Relaxed surfaces of SrBa6I14 (R-3)

Miller indices refer to the conventional cell with roughly a = 15.4 Å, c = 14.2 Å. A slab's termination, or an adsorbate's site, needn't be the most stable one. Unless it was free, the lattice is the bulk crystal's, which may come from another functional.

A (21-31) slab (18 Ba, 42 I and 3 Sr atoms), relaxed in r2SCAN:
63
Lattice="10.1456 0 0 -5.0704 20.5 0 0 0 27.8937" pbc="T T F"
I 5.081 14.629 7.841
I 0 17.591 7.843
I 0.062 0.139 7.888
I 4.942 2.943 7.89
I 0.066 5.731 7.902
I 5.073 8.771 7.856
I 0.026 11.694 7.851
Ba 6.752 0.038 9.17
Ba 6.755 5.826 9.191
Ba 1.711 8.756 9.207
Ba 6.765 11.707 9.199
Ba 1.708 14.622 9.188
Ba -3.371 17.612 9.169
Sr 1.68 2.939 9.3
I 3.385 17.589 10.326
I 3.358 0.06 10.364
I 8.482 2.932 10.366
I 3.357 5.81 10.391
I -1.676 8.763 10.358
I 3.394 11.699 10.439
I -1.681 14.644 10.358
I 1.68 2.932 12.726
I -3.374 17.569 12.734
I 1.699 20.496 12.736
I 6.756 5.867 12.759
I 1.72 8.843 12.78
I 6.711 11.706 12.772
I 1.729 14.584 12.756
Ba 3.387 0.001 13.941
Sr 3.383 11.714 13.947
Ba -1.688 14.627 13.941
Ba 3.392 17.551 13.927
Ba 8.45 2.927 13.952
Ba 3.375 5.876 13.966
Ba -1.691 8.801 13.953
I 5.037 8.844 15.138
I 0.056 11.722 15.122
I 5.047 14.585 15.114
I 0.011 17.56 15.135
I 5.068 2.932 15.158
I -0.004 5.859 15.16
I -5.059 20.495 15.168
I 8.479 2.868 17.529
I -1.697 8.784 17.536
I 3.373 11.729 17.454
I -1.703 14.665 17.536
I 3.41 17.618 17.502
I -1.715 20.496 17.527
I 3.382 5.839 17.568
Sr -5.058 20.489 18.593
Ba 5.086 2.89 18.724
Ba -0.008 5.816 18.725
Ba 5.059 8.806 18.705
Ba 0.002 11.721 18.694
Ba 5.056 14.672 18.686
Ba 0.011 17.602 18.703
I 1.629 2.789 20.005
I 6.741 11.734 20.042
I 1.694 14.657 20.037
I -3.445 17.697 19.992
I 1.825 20.484 20.003
I 6.767 5.837 20.051
I 1.686 8.799 20.053

A (0001) slab (18 Ba, 42 I and 3 Sr atoms), relaxed in r2SCAN:
63
Lattice="15.4981 0 0 7.7491 13.4218 0 0 0 27.8867" pbc="T T F"
I 0 0 7.844
I 9.951 1.923 7.841
I 4.439 3.842 7.841
I 8.857 7.657 7.841
I 14.444 5.896 7.894
I 18.668 9.56 7.894
I 13.382 11.387 7.894
Ba 6.665 1.264 9.198
Ba 16.608 3.23 9.169
Ba 11.071 5.14 9.198
Ba 5.511 7.017 9.198
Ba 9.992 10.845 9.169
Ba 19.895 12.768 9.169
Sr 15.498 8.948 9.303
I 3.34 0.63 10.332
I 13.283 2.578 10.332
I 6.624 10.214 10.332
I 7.749 4.474 10.43
I 17.687 6.432 10.385
I 12.224 8.31 10.385
I 16.583 12.102 10.385
I 16.611 3.191 12.735
I 15.498 8.948 12.732
I 9.956 10.863 12.735
I 19.928 12.79 12.735
I 6.668 1.34 12.767
I 11.003 5.105 12.767
I 5.575 6.977 12.767
Ba 3.336 0.647 13.931
Ba 13.27 2.566 13.931
Sr 7.749 4.474 13.943
Ba 6.641 10.209 13.931
Ba 17.727 6.382 13.956
Ba 12.162 8.301 13.956
Ba 16.606 12.161 13.956
I 9.923 1.971 15.12
I 4.495 3.843 15.12
I 8.83 7.608 15.12
I 0 0 15.154
I 14.386 5.757 15.152
I 18.817 9.58 15.152
I 13.291 11.507 15.152
I 3.274 0.638 17.502
I 13.309 2.516 17.502
I 7.749 4.474 17.457
I 6.665 10.268 17.502
I 17.714 6.37 17.555
I 12.158 8.318 17.555
I 16.623 12.156 17.555
Sr 0 0 18.584
Ba 9.987 1.931 18.689
Ba 4.428 3.808 18.689
Ba 14.388 5.718 18.718
Ba 8.833 7.684 18.689
Ba 18.851 9.602 18.718
Ba 13.255 11.524 18.718
I 6.641 1.291 20.046
I 16.553 3.052 19.992
I 11.059 5.105 20.046
I 5.547 7.025 20.046
I 15.498 8.948 20.043
I 9.865 10.983 19.992
I 20.077 12.809 19.992

A (21-34) slab (24 Ba, 56 I and 4 Sr atoms), relaxed in r2SCAN with the first 42 atoms held:
84
Lattice="10.1456 0 0 -3.3835 33.4792 0 0 0 24.6964" pbc="T T F"
I 0.036 17.955 10.829
I 3.351 20.306 10.83
Ba 0.016 0.002 10.896
I 6.762 1.202 10.884
I 0.032 3.61 10.938
Ba 6.767 4.786 10.903
I 3.347 5.96 10.939
I 6.759 8.371 10.886
Ba 3.376 9.553 10.873
I -0.001 10.758 10.887
I 3.384 13.158 10.881
Ba 0.008 14.363 10.895
I 6.77 15.545 10.882
Ba 6.762 19.13 10.865
I 6.767 22.714 10.883
Ba 3.367 23.913 10.872
I 0.004 25.179 10.881
I 3.319 27.529 10.882
Sr 0 28.697 10.884
I 6.827 29.866 10.886
I -0.004 32.216 10.887
Ba 5.059 -0.001 13.801
I 1.696 1.265 13.809
I 5.011 3.615 13.811
Sr 1.692 4.783 13.812
I 8.518 5.952 13.814
I 1.688 8.302 13.816
Ba 8.47 9.568 13.824
I 5.07 10.767 13.813
Ba 5.075 14.351 13.831
I 5.068 17.936 13.815
Ba 1.684 19.118 13.801
I -1.692 20.323 13.816
I 1.692 22.723 13.809
Ba -1.684 23.928 13.824
I 5.078 25.11 13.81
I -1.655 27.521 13.757
Ba 5.07 28.695 13.794
I 1.66 29.871 13.759
I 5.075 32.279 13.812
I 8.486 13.175 13.866
I 1.655 15.526 13.868
I 1.705 1.207 7.898
I 5.041 3.571 7.892
I 8.478 5.993 7.889
I 1.672 8.353 7.876
I 5.092 10.809 7.876
I 8.432 13.152 7.884
I 1.69 15.677 7.88
I 4.964 18.006 7.873
I -1.565 20.267 7.882
I 1.699 22.604 7.891
I 5.115 25.125 7.882
I 5.035 32.249 7.888
I -1.683 27.481 7.964
I 1.684 29.885 7.963
Ba 1.69 4.783 8.184
Ba 8.448 9.576 8.159
Ba 5.05 14.4 8.152
Ba -1.652 23.888 8.173
Ba 5.079 28.687 8.189
Ba 1.678 33.461 8.178
Sr 1.695 19.131 8.27
Sr -0.003 14.35 16.426
Ba 0.014 0.02 16.519
Ba 6.758 4.794 16.507
Ba 3.344 9.593 16.523
Ba 6.787 19.081 16.545
Ba 3.389 23.905 16.538
Ba 0.001 28.698 16.512
I 0.008 3.596 16.733
I 3.375 5.999 16.732
I 6.802 1.232 16.808
I 6.722 8.356 16.814
I -0.007 10.877 16.805
I 3.257 13.214 16.815
I 6.873 15.474 16.823
I 0.001 17.804 16.817
I 3.405 20.329 16.812
I 6.745 22.672 16.821
I 0.02 25.128 16.82
I 3.359 27.488 16.807
I 6.797 29.909 16.804
I -0.013 32.274 16.798

A (14-50) slab (24 Ba, 56 I and 4 Sr atoms), relaxed in r2SCAN with the first 42 atoms held:
84
Lattice="14.3463 0 0 -4.7821 23.6738 0 0 0 24.704" pbc="T T F"
I 1.174 1.654 10.834
I 8.391 22.011 10.829
Ba 4.765 1.687 10.895
I 8.369 1.696 10.885
Ba -0.017 5.068 10.881
I 3.587 5.073 10.893
I 10.738 5.138 10.882
I -1.261 8.455 10.888
I 6.043 8.455 10.888
Sr 9.564 8.455 10.888
I 1.195 11.837 10.882
Ba 4.799 11.842 10.894
I 8.391 11.772 10.893
Ba 0.017 15.222 10.88
I 10.759 15.214 10.89
I 3.609 15.256 10.941
I -1.195 18.596 10.885
I 5.956 18.573 10.946
Ba 9.547 18.609 10.887
I 1.195 21.988 10.89
Ba 4.799 21.975 10.888
Ba 0.017 0.004 13.809
Ba 9.547 3.39 13.816
I 13.151 3.377 13.814
I 1.195 6.769 13.819
Ba 4.799 6.756 13.817
I 8.391 6.792 13.758
Ba -0.017 10.142 13.824
I 10.738 10.109 13.763
I 3.587 10.151 13.814
I -1.195 13.528 13.822
Ba 9.547 13.523 13.81
I 5.956 13.593 13.811
I 1.261 16.91 13.816
Sr 4.782 16.91 13.816
I 8.303 16.91 13.816
I 3.609 20.227 13.822
I -3.587 20.292 13.811
Ba 0.017 20.296 13.823
I 5.977 23.669 13.819
I 3.609 0.037 13.87
I 5.956 3.354 13.875
I 3.463 0.017 7.886
I 13.203 3.269 7.896
I 6.03 3.399 7.873
I 1.206 6.784 7.897
I 3.576 10.108 7.897
I -1.226 13.489 7.859
I 5.986 13.561 7.903
I 1.205 16.947 7.882
I 8.35 16.895 7.892
I 3.551 20.289 7.896
I -3.639 20.412 7.881
I 6.108 23.667 7.887
I 8.387 6.752 7.964
I 10.747 10.137 7.967
Ba 9.611 3.37 8.172
Ba 4.809 6.761 8.178
Ba -0.015 10.131 8.176
Ba 9.557 13.512 8.181
Ba 4.775 16.926 8.186
Ba -0.046 20.326 8.163
Sr 14.345 -0.001 8.272
Sr 4.784 1.692 16.432
Ba 0.046 5.038 16.541
Ba 9.571 8.438 16.518
Ba 4.789 11.853 16.523
Ba 0.015 15.234 16.528
Ba 9.537 18.604 16.526
Ba 4.736 21.995 16.532
I 3.599 15.228 16.737
I 5.96 18.613 16.74
I 1.319 1.674 16.818
I 8.238 1.698 16.817
I 3.639 4.953 16.823
I 10.795 5.076 16.808
I -1.205 8.418 16.822
I 5.996 8.47 16.812
I 8.36 11.804 16.801
I 1.226 11.875 16.845
I 10.77 15.257 16.807
I -1.206 18.581 16.807
I 8.317 21.966 16.831
I 1.144 22.096 16.808
